Relaxed structures from a DFT study of S on Al's site at the 1/2⟨110⟩ edge dislocation in Al (Fm-3m)

They can include metastable forms and reference structures, such as a clean host or a free molecule. Learned potentials proposed many of the starting structures, and made any amorphous part.

The defect in the dipole's cell (Al743S), relaxed in PBEsol with the first 502 atoms held:
744
Lattice="44.2214 0 0 0.0733 27.8419 2.4589 0 0 9.8355" pbc="T T T"
Al 5.705 1.381 0.748
Al 17.616 1.38 0.744
Al 8.663 1.494 0.717
Al 11.652 1.538 0.703
Al 14.649 1.497 0.713
Al 26.454 0.918 0.82
Al 23.516 1.069 0.798
Al 2.763 1.239 0.775
Al 20.571 1.227 0.774
Al 23.913 7.932 0.781
Al 21.132 8.079 0.795
Al 18.395 8.247 0.841
Al 4.997 8.258 0.827
Al 7.69 8.405 0.917
Al 15.707 8.394 0.939
Al 10.361 8.413 1.019
Al 13.035 8.398 1.031
Al 7.086 3.719 1.524
Al 16.238 3.718 1.517
Al 10.112 3.793 1.476
Al 13.195 3.79 1.47
Al 25.085 3.265 1.61
Al 22.164 3.411 1.589
Al 4.118 3.578 1.564
Al 19.221 3.568 1.561
Al 25.406 10.202 1.598
Al 22.637 10.352 1.61
Al 3.505 10.539 1.625
Al 19.889 10.521 1.634
Al 28.343 17.11 1.567
Al 25.61 17.272 1.602
Al 22.864 17.443 1.628
Al 0.529 17.454 1.637
Al 3.306 17.599 1.646
Al 20.097 17.596 1.641
Al 6.101 17.719 1.649
Al 17.312 17.719 1.646
Al 8.904 17.8 1.65
Al 11.71 17.828 1.65
Al 14.514 17.8 1.649
Al 6.241 10.697 1.658
Al 17.155 10.689 1.668
Al 8.977 10.79 1.696
Al 11.7 10.8 1.716
Al 14.421 10.78 1.704
Al 11.655 6.036 2.095
Al 8.524 6.027 2.199
Al 14.783 6.018 2.173
Al 32.456 19.421 2.204
Al 35.13 19.397 2.23
Al 5.454 5.922 2.335
Al 17.883 5.912 2.322
Al 29.784 19.413 2.287
Al 37.802 19.424 2.337
Al 23.745 5.62 2.411
Al 20.845 5.761 2.386
Al 24.095 12.63 2.425
Al 21.346 12.799 2.448
Al 27.1 19.546 2.389
Al 40.5 19.578 2.42
Al 24.37 19.717 2.442
Al 1.468 26.739 2.443
Al 22.008 26.727 2.445
Al 4.394 26.88 2.424
Al 19.069 26.879 2.423
Al 7.321 27.003 2.404
Al 16.133 27.007 2.401
Al 4.802 12.976 2.467
Al 18.598 12.964 2.473
Al 7.563 13.094 2.491
Al 10.326 13.146 2.512
Al 13.083 13.143 2.515
Al 15.841 13.085 2.497
Al 43.249 19.729 2.456
Al 1.818 19.867 2.466
Al 21.592 19.866 2.459
Al 4.633 19.992 2.464
Al 18.784 19.995 2.46
Al 7.463 20.091 2.46
Al 10.297 20.148 2.455
Al 13.13 20.15 2.454
Al 15.961 20.096 2.456
Al 27.911 26.417 2.5
Al 24.955 26.569 2.469
Al 22.045 1.147 3.245
Al 4.233 1.311 3.221
Al 19.095 1.305 3.219
Al 7.181 1.444 3.191
Al 16.135 1.446 3.186
Al 10.153 1.526 3.166
Al 13.155 1.528 3.164
Al 22.517 8.003 3.244
Al 25.527 14.91 3.235
Al 24.986 0.992 3.268
Al 19.757 8.16 3.271
Al 6.349 8.34 3.325
Al 17.047 8.333 3.343
Al 22.78 15.08 3.26
Al 20.027 15.244 3.281
Al 3.373 15.255 3.282
Al 6.145 15.385 3.292
Al 17.263 15.379 3.293
Al 8.927 15.467 3.3
Al 11.709 15.494 3.305
Al 14.488 15.464 3.302
Al 26.151 21.96 3.344
Al 41.551 21.98 3.324
Al 0.233 22.114 3.297
Al 23.22 22.108 3.301
Al 3.112 22.243 3.283
Al 20.329 22.245 3.282
Al 5.983 22.359 3.272
Al 8.851 22.444 3.263
Al 14.583 22.448 3.261
Al 17.453 22.364 3.269
Al 11.717 22.477 3.258
Al 9.027 8.428 3.433
Al 38.572 21.845 3.403
Al 11.697 8.394 3.499
Al 14.37 8.41 3.452
Al 29.195 21.825 3.464
Al 32.335 21.783 3.596
Al 35.453 21.777 3.557
Al 11.652 3.796 3.923
Al 20.697 3.488 4.035
Al 17.735 3.647 4
Al 5.596 3.651 4.005
Al 8.59 3.769 3.958
Al 14.726 3.768 3.95
Al 29.711 17.058 4.007
Al 26.977 17.185 4.044
Al 23.627 3.337 4.059
Al 24.019 10.274 4.062
Al 21.261 10.434 4.079
Al 4.874 10.62 4.099
Al 18.521 10.609 4.109
Al 15.787 10.747 4.146
Al 7.609 10.757 4.136
Al 24.239 17.359 4.075
Al 43.371 17.377 4.088
Al 1.915 17.529 4.102
Al 21.483 17.522 4.095
Al 4.702 17.663 4.107
Al 18.706 17.662 4.103
Al 7.502 17.765 4.108
Al 10.307 17.821 4.109
Al 13.113 17.821 4.108
Al 15.914 17.766 4.107
Al 39.931 24.183 4.148
Al 24.828 24.307 4.126
Al 42.873 24.327 4.119
Al 1.567 24.467 4.101
Al 21.895 24.46 4.102
Al 4.472 24.598 4.084
Al 18.979 24.6 4.082
Al 7.372 24.71 4.068
Al 16.072 24.715 4.065
Al 10.271 24.779 4.057
Al 13.17 24.782 4.056
Al 10.341 10.801 4.169
Al 13.059 10.794 4.173
Al 30.812 24.04 4.214
Al 33.891 24.019 4.233
Al 27.795 24.149 4.164
Al 36.945 24.056 4.194
Al 10.096 6.039 4.586
Al 13.213 6.032 4.57
Al 6.968 5.985 4.738
Al 16.353 5.978 4.715
Al 31.12 19.407 4.694
Al 33.794 19.418 4.661
Al 36.464 19.389 4.739
Al 19.376 5.836 4.822
Al 3.973 5.853 4.828
Al 28.445 19.463 4.802
Al 39.144 19.496 4.844
Al 11.724 27.094 4.846
Al 25.187 5.554 4.878
Al 22.299 5.689 4.859
Al 25.473 12.552 4.875
Al 22.72 12.714 4.894
Al 3.424 12.899 4.914
Al 19.973 12.884 4.919
Al 6.181 13.042 4.938
Al 17.221 13.032 4.944
Al 25.742 19.634 4.881
Al 41.868 19.656 4.902
Al 0.419 19.799 4.922
Al 22.986 19.793 4.912
Al 3.223 19.931 4.925
Al 20.191 19.933 4.919
Al 6.047 20.046 4.921
Al 17.374 20.05 4.917
Al 8.88 20.126 4.916
Al 14.546 20.129 4.914
Al 11.713 20.156 4.913
Al 26.432 26.49 4.943
Al 23.481 26.648 4.915
Al 44.226 26.667 4.911
Al 2.931 26.811 4.892
Al 20.538 26.804 4.893
Al 5.857 26.946 4.872
Al 17.601 26.947 4.871
Al 8.787 27.05 4.854
Al 14.664 27.054 4.852
Al 8.945 13.128 4.961
Al 14.462 13.121 4.967
Al 11.705 13.151 4.976
Al 29.393 26.355 4.975
Al 8.663 1.494 5.635
Al 11.652 1.538 5.621
Al 14.649 1.497 5.631
Al 26.454 0.919 5.738
Al 23.516 1.069 5.716
Al 2.763 1.239 5.692
Al 20.571 1.227 5.692
Al 5.705 1.381 5.666
Al 17.616 1.38 5.662
Al 23.913 7.932 5.698
Al 21.132 8.079 5.712
Al 4.997 8.258 5.745
Al 26.903 14.833 5.681
Al 24.154 14.994 5.707
Al 1.99 15.178 5.734
Al 21.405 15.164 5.73
Al 4.758 15.325 5.746
Al 18.647 15.317 5.747
Al 1.674 22.179 5.749
Al 21.772 22.178 5.749
Al 4.548 22.304 5.736
Al 18.89 22.308 5.734
Al 7.418 22.407 5.726
Al 16.018 22.412 5.723
Al 10.284 22.468 5.719
Al 13.15 22.47 5.718
Al 18.395 8.247 5.759
Al 7.69 8.405 5.835
Al 7.536 15.433 5.756
Al 15.876 15.428 5.757
Al 10.318 15.488 5.762
Al 13.099 15.486 5.763
Al 27.652 21.885 5.85
Al 40.076 21.911 5.812
Al 24.678 22.036 5.776
Al 43.008 22.048 5.767
Al 10.361 8.413 5.937
Al 13.035 8.397 5.948
Al 15.707 8.394 5.856
Al 37.025 21.797 5.938
Al 30.769 21.792 6.005
Al 33.892 21.778 6.059
Al 7.086 3.719 6.442
Al 16.238 3.718 6.435
Al 10.112 3.792 6.393
Al 13.195 3.789 6.388
Al 25.085 3.265 6.528
Al 22.164 3.411 6.507
Al 4.118 3.578 6.481
Al 19.221 3.568 6.479
Al 25.406 10.202 6.516
Al 22.637 10.352 6.528
Al 3.505 10.539 6.543
Al 28.343 17.11 6.485
Al 25.61 17.272 6.52
Al 22.864 17.443 6.545
Al 20.435 24.532 6.55
Al 5.922 24.658 6.534
Al 17.525 24.662 6.532
Al 8.822 24.752 6.52
Al 11.72 24.79 6.514
Al 14.621 24.756 6.518
Al 19.889 10.521 6.552
Al 6.241 10.697 6.576
Al 17.155 10.689 6.586
Al 8.977 10.79 6.614
Al 11.7 10.8 6.634
Al 14.421 10.78 6.622
Al 0.529 17.454 6.555
Al 3.306 17.599 6.564
Al 20.097 17.596 6.559
Al 6.101 17.719 6.567
Al 17.312 17.719 6.564
Al 8.904 17.8 6.567
Al 11.71 17.828 6.567
Al 14.514 17.8 6.566
Al 29.296 24.082 6.648
Al 38.444 24.113 6.628
Al 26.307 24.227 6.601
Al 41.407 24.255 6.591
Al 0.112 24.398 6.568
Al 23.359 24.385 6.572
Al 3.02 24.534 6.551
Al 32.348 24.023 6.691
Al 35.428 24.026 6.677
Al 11.655 6.036 7.013
Al 8.525 6.027 7.116
Al 14.782 6.018 7.09
Al 32.456 19.421 7.122
Al 35.13 19.397 7.148
Al 17.883 5.912 7.24
Al 29.784 19.413 7.205
Al 23.745 5.62 7.328
Al 20.845 5.761 7.304
Al 5.454 5.922 7.253
Al 24.095 12.63 7.343
Al 37.801 19.424 7.254
Al 27.1 19.546 7.307
Al 40.499 19.578 7.338
Al 4.394 26.88 7.342
Al 19.069 26.879 7.341
Al 7.321 27.003 7.321
Al 16.133 27.007 7.319
Al 10.255 27.081 7.307
Al 13.195 27.084 7.307
Al 21.346 12.799 7.365
Al 4.802 12.976 7.385
Al 18.598 12.964 7.391
Al 7.563 13.094 7.408
Al 10.326 13.146 7.43
Al 13.083 13.143 7.433
Al 15.841 13.085 7.415
Al 24.37 19.717 7.36
Al 43.249 19.729 7.374
Al 1.818 19.867 7.383
Al 21.592 19.866 7.376
Al 4.633 19.992 7.382
Al 18.784 19.995 7.377
Al 7.463 20.091 7.377
Al 10.297 20.148 7.373
Al 13.13 20.15 7.372
Al 15.961 20.096 7.374
Al 27.911 26.417 7.418
Al 24.955 26.569 7.387
Al 1.468 26.739 7.361
Al 22.008 26.727 7.363
Al 4.233 1.311 8.139
Al 19.095 1.305 8.136
Al 7.181 1.444 8.108
Al 16.135 1.446 8.104
Al 10.153 1.526 8.083
Al 13.154 1.528 8.081
Al 24.986 0.992 8.185
Al 22.045 1.147 8.163
Al 22.518 8.003 8.161
Al 19.757 8.159 8.188
Al 6.349 8.34 8.242
Al 25.527 14.91 8.153
Al 22.78 15.08 8.178
Al 20.027 15.244 8.198
Al 3.373 15.255 8.199
Al 6.145 15.385 8.21
Al 17.263 15.379 8.211
Al 8.927 15.467 8.218
Al 11.709 15.494 8.223
Al 14.488 15.464 8.22
Al 41.551 21.98 8.242
Al 0.233 22.114 8.215
Al 23.22 22.108 8.219
Al 3.112 22.243 8.201
Al 20.329 22.245 8.2
Al 5.983 22.359 8.19
Al 8.851 22.444 8.18
Al 14.583 22.448 8.178
Al 17.453 22.364 8.187
Al 11.717 22.477 8.176
Al 17.047 8.334 8.26
Al 38.571 21.845 8.321
Al 26.151 21.96 8.262
Al 9.026 8.428 8.35
Al 11.697 8.394 8.416
Al 14.37 8.41 8.369
Al 29.195 21.825 8.382
Al 32.335 21.783 8.514
Al 35.454 21.777 8.475
Al 11.652 3.796 8.841
Al 17.735 3.647 8.917
Al 5.597 3.651 8.922
Al 8.59 3.769 8.875
Al 14.726 3.768 8.867
Al 29.711 17.058 8.924
Al 23.627 3.337 8.976
Al 20.697 3.488 8.953
Al 24.019 10.274 8.979
Al 21.261 10.434 8.996
Al 4.874 10.62 9.017
Al 18.522 10.609 9.026
Al 26.977 17.185 8.961
Al 24.239 17.359 8.993
Al 43.371 17.377 9.005
Al 1.915 17.529 9.019
Al 21.483 17.522 9.012
Al 4.702 17.663 9.024
Al 18.706 17.662 9.021
Al 7.502 17.765 9.025
Al 10.307 17.821 9.026
Al 13.113 17.821 9.025
Al 15.914 17.766 9.024
Al 24.828 24.307 9.044
Al 42.874 24.327 9.037
Al 1.567 24.467 9.018
Al 21.895 24.46 9.019
Al 4.472 24.598 9.001
Al 18.979 24.6 8.999
Al 7.372 24.71 8.985
Al 16.072 24.715 8.983
Al 10.271 24.779 8.975
Al 13.17 24.782 8.974
Al 15.787 10.747 9.063
Al 7.609 10.757 9.053
Al 10.341 10.801 9.086
Al 13.059 10.794 9.09
Al 30.812 24.04 9.132
Al 27.795 24.149 9.081
Al 36.945 24.057 9.111
Al 39.931 24.182 9.066
Al 33.891 24.019 9.151
Al 10.095 6.039 9.503
Al 13.213 6.032 9.488
Al 16.352 5.978 9.631
Al 31.12 19.407 9.612
Al 33.794 19.418 9.578
Al 19.376 5.836 9.739
Al 3.973 5.853 9.745
Al 6.968 5.985 9.654
Al 36.464 19.389 9.656
Al 28.445 19.463 9.719
Al 25.187 5.554 9.795
Al 22.299 5.689 9.777
Al 25.473 12.552 9.792
Al 22.72 12.714 9.812
Al 3.424 12.899 9.832
Al 19.973 12.884 9.837
Al 39.145 19.496 9.761
Al 25.742 19.634 9.798
Al 41.868 19.656 9.819
Al 0.419 19.799 9.839
Al 22.986 19.793 9.829
Al 3.223 19.932 9.842
Al 20.191 19.933 9.836
Al 6.047 20.046 9.838
Al 17.374 20.05 9.834
Al 8.88 20.126 9.833
Al 14.546 20.129 9.831
Al 11.713 20.156 9.83
Al 23.481 26.648 9.833
Al 44.226 26.667 9.828
Al 2.931 26.811 9.81
Al 20.538 26.804 9.81
Al 5.857 26.946 9.79
Al 17.601 26.948 9.788
Al 8.787 27.05 9.771
Al 11.724 27.094 9.764
Al 14.664 27.054 9.77
Al 6.181 13.042 9.855
Al 17.221 13.032 9.861
Al 8.945 13.128 9.878
Al 14.462 13.122 9.884
Al 11.705 13.151 9.893
Al 29.393 26.355 9.893
Al 26.432 26.49 9.86
Al 26.903 14.833 10.599
Al 24.154 14.994 10.624
Al 21.405 15.164 10.648
Al 7.418 22.407 10.643
Al 16.018 22.412 10.64
Al 10.284 22.468 10.636
Al 13.15 22.47 10.635
Al 1.99 15.178 10.651
Al 4.758 15.325 10.664
Al 18.647 15.317 10.664
Al 7.536 15.433 10.673
Al 15.876 15.428 10.674
Al 10.318 15.488 10.68
Al 13.099 15.486 10.681
Al 40.076 21.911 10.729
Al 24.677 22.036 10.693
Al 43.008 22.048 10.684
Al 1.674 22.179 10.666
Al 21.772 22.178 10.667
Al 4.548 22.304 10.654
Al 18.89 22.308 10.651
Al 27.652 21.885 10.767
Al 30.769 21.792 10.922
Al 37.025 21.797 10.855
Al 33.892 21.778 10.976
Al 17.525 24.662 11.449
Al 8.822 24.751 11.437
Al 11.72 24.79 11.431
Al 14.621 24.756 11.435
Al 38.444 24.113 11.545
Al 26.307 24.227 11.519
Al 41.407 24.255 11.508
Al 0.112 24.398 11.485
Al 23.359 24.385 11.489
Al 3.02 24.534 11.468
Al 20.435 24.532 11.468
Al 5.922 24.658 11.452
Al 32.348 24.023 11.608
Al 35.428 24.026 11.594
Al 29.296 24.082 11.565
Al 10.255 27.081 12.225
Al 13.195 27.084 12.224
Al 35.129 7.64 0.702
Al 38.134 7.716 0.69
Al 32.328 0.722 0.85
Al 35.265 0.738 0.845
Al 29.387 0.792 0.839
Al 38.205 0.822 0.83
Al 41.13 0.951 0.812
Al 44.057 1.092 0.793
Al 29.54 7.709 0.785
Al 32.361 7.655 0.78
Al 26.721 7.806 0.781
Al 40.894 7.834 0.768
Al 43.699 7.964 0.773
Al 2.257 8.105 0.786
Al 31.075 17.031 1.533
Al 33.795 17.017 1.525
Al 36.521 17.036 1.547
Al 30.896 3.047 1.639
Al 33.795 3.025 1.642
Al 27.994 3.139 1.628
Al 36.696 3.051 1.632
Al 39.596 3.174 1.621
Al 42.5 3.296 1.603
Al 1.187 3.436 1.588
Al 30.994 10.008 1.593
Al 33.798 9.985 1.595
Al 28.192 10.085 1.594
Al 36.607 10.121 1.585
Al 39.41 10.113 1.596
Al 42.2 10.233 1.596
Al 0.754 10.381 1.604
Al 39.258 17.139 1.587
Al 41.997 17.298 1.619
Al 32.349 5.333 2.435
Al 35.224 5.319 2.437
Al 29.493 5.392 2.437
Al 38.087 5.402 2.43
Al 26.621 5.492 2.426
Al 40.975 5.522 2.414
Al 43.843 5.651 2.408
Al 2.517 5.784 2.387
Al 32.406 12.325 2.396
Al 29.627 12.378 2.401
Al 35.183 12.357 2.402
Al 37.973 12.421 2.408
Al 26.854 12.483 2.41
Al 40.746 12.508 2.414
Al 43.512 12.659 2.428
Al 2.048 12.82 2.445
Al 30.882 26.308 2.528
Al 33.879 26.275 2.536
Al 36.865 26.332 2.518
Al 39.821 26.448 2.488
Al 42.76 26.595 2.462
S 36.635 7.879 2.581
Al 1.298 1.165 3.244
Al 30.964 7.677 3.241
Al 28.13 7.753 3.241
Al 39.485 7.798 3.245
Al 25.316 7.867 3.239
Al 42.286 7.899 3.229
Al 0.87 8.034 3.236
Al 31.039 14.687 3.189
Al 33.794 14.671 3.187
Al 36.557 14.713 3.205
Al 28.28 14.768 3.211
Al 39.324 14.795 3.228
Al 42.079 14.938 3.246
Al 30.858 0.75 3.305
Al 33.798 0.724 3.31
Al 36.736 0.764 3.304
Al 27.921 0.851 3.29
Al 39.666 0.888 3.282
Al 42.593 1.022 3.262
Al 33.776 7.664 3.255
Al 3.632 8.179 3.26
Al 0.612 15.099 3.267
Al 2.651 3.505 4.035
Al 29.589 10.038 4.05
Al 32.437 17.022 3.984
Al 35.155 17.021 3.994
Al 37.891 17.076 4.028
Al 32.344 3.027 4.101
Al 35.243 3.026 4.103
Al 29.441 3.085 4.096
Al 38.148 3.106 4.09
Al 26.539 3.198 4.078
Al 41.049 3.234 4.069
Al 43.957 3.363 4.056
Al 32.38 9.999 4.06
Al 35.195 10.005 4.062
Al 26.796 10.14 4.053
Al 38.022 10.083 4.067
Al 40.824 10.18 4.061
Al 43.593 10.305 4.057
Al 2.133 10.459 4.072
Al 40.626 17.219 4.063
Al 33.802 5.344 4.886
Al 28.059 5.437 4.889
Al 30.926 5.356 4.896
Al 36.66 5.394 4.871
Al 39.52 5.48 4.868
Al 42.404 5.585 4.869
Al 1.063 5.717 4.856
Al 31.016 12.349 4.857
Al 33.798 12.321 4.853
Al 28.239 12.423 4.864
Al 36.578 12.373 4.865
Al 39.358 12.449 4.866
Al 42.131 12.584 4.88
Al 0.67 12.738 4.895
Al 41.292 26.521 4.932
Al 32.377 26.28 4.994
Al 35.376 26.295 4.989
Al 38.346 26.384 4.962
Al 32.417 14.672 5.644
Al 41.131 0.949 5.73
Al 44.057 1.092 5.712
Al 29.547 7.709 5.698
Al 32.363 7.661 5.7
Al 35.225 7.675 5.666
Al 38.03 7.74 5.653
Al 26.721 7.805 5.699
Al 40.891 7.838 5.687
Al 43.691 7.963 5.687
Al 2.256 8.104 5.703
Al 29.659 14.722 5.66
Al 35.175 14.674 5.652
Al 37.94 14.734 5.675
Al 40.702 14.863 5.697
Al 43.455 15.019 5.717
Al 32.326 0.722 5.769
Al 35.27 0.741 5.77
Al 29.387 0.792 5.758
Al 38.199 0.827 5.754
Al 33.795 17.018 6.444
Al 27.991 3.137 6.547
Al 36.696 3.083 6.54
Al 39.601 3.171 6.534
Al 42.502 3.295 6.517
Al 1.19 3.434 6.504
Al 30.986 10.011 6.515
Al 33.795 9.994 6.518
Al 36.603 10.018 6.517
Al 28.193 10.083 6.511
Al 39.411 10.119 6.517
Al 42.207 10.238 6.516
Al 0.754 10.38 6.521
Al 31.076 17.031 6.45
Al 36.521 17.032 6.465
Al 39.258 17.139 6.506
Al 41.996 17.298 6.536
Al 30.892 3.046 6.556
Al 33.793 3.024 6.558
Al 32.351 5.33 7.35
Al 35.223 5.349 7.346
Al 38.101 5.419 7.337
Al 26.624 5.493 7.343
Al 40.977 5.519 7.326
Al 43.848 5.65 7.322
Al 2.512 5.785 7.306
Al 32.409 12.325 7.315
Al 35.187 12.335 7.315
Al 29.63 12.377 7.32
Al 37.968 12.4 7.322
Al 26.856 12.482 7.329
Al 40.742 12.508 7.331
Al 43.509 12.658 7.344
Al 29.49 5.39 7.352
Al 2.047 12.818 7.362
Al 30.879 26.307 7.446
Al 36.865 26.333 7.44
Al 39.818 26.452 7.407
Al 42.762 26.594 7.38
Al 33.882 26.278 7.455
Al 33.776 7.655 8.11
Al 39.481 7.78 8.098
Al 42.294 7.899 8.147
Al 31.039 14.686 8.111
Al 33.797 14.666 8.103
Al 36.557 14.706 8.118
Al 28.28 14.769 8.13
Al 39.32 14.792 8.141
Al 30.855 0.749 8.224
Al 33.8 0.72 8.225
Al 27.919 0.85 8.207
Al 36.735 0.775 8.216
Al 39.665 0.885 8.196
Al 42.595 1.02 8.179
Al 1.3 1.165 8.16
Al 30.954 7.679 8.16
Al 36.63 7.694 8.164
Al 28.132 7.754 8.159
Al 25.315 7.866 8.157
Al 0.868 8.034 8.153
Al 3.633 8.179 8.178
Al 42.078 14.937 8.168
Al 0.612 15.099 8.185
Al 32.437 17.021 8.901
Al 35.156 17.018 8.908
Al 37.889 17.074 8.942
Al 32.341 3.02 9.017
Al 35.248 3.039 9.01
Al 29.442 3.085 9.01
Al 38.145 3.117 8.996
Al 26.54 3.198 8.997
Al 41.054 3.225 8.986
Al 43.957 3.363 8.97
Al 2.65 3.506 8.954
Al 29.593 10.039 8.972
Al 32.396 9.986 8.97
Al 35.206 9.995 8.99
Al 26.798 10.139 8.973
Al 38 10.061 8.985
Al 40.805 10.164 8.971
Al 43.589 10.304 8.976
Al 2.131 10.459 8.989
Al 40.625 17.217 8.981
Al 33.78 5.325 9.807
Al 28.059 5.438 9.808
Al 30.92 5.354 9.808
Al 36.662 5.368 9.802
Al 39.545 5.458 9.793
Al 42.413 5.584 9.781
Al 1.066 5.717 9.776
Al 31.017 12.341 9.775
Al 33.798 12.323 9.776
Al 28.241 12.422 9.781
Al 36.578 12.391 9.765
Al 39.357 12.448 9.789
Al 42.13 12.578 9.797
Al 0.669 12.738 9.812
Al 32.378 26.283 9.912
Al 35.377 26.292 9.908
Al 38.345 26.385 9.881
Al 41.291 26.521 9.85
Al 29.66 14.719 10.577
Al 32.418 14.67 10.561
Al 35.174 14.683 10.569
Al 37.94 14.744 10.59
Al 40.7 14.86 10.613
Al 43.454 15.017 10.635
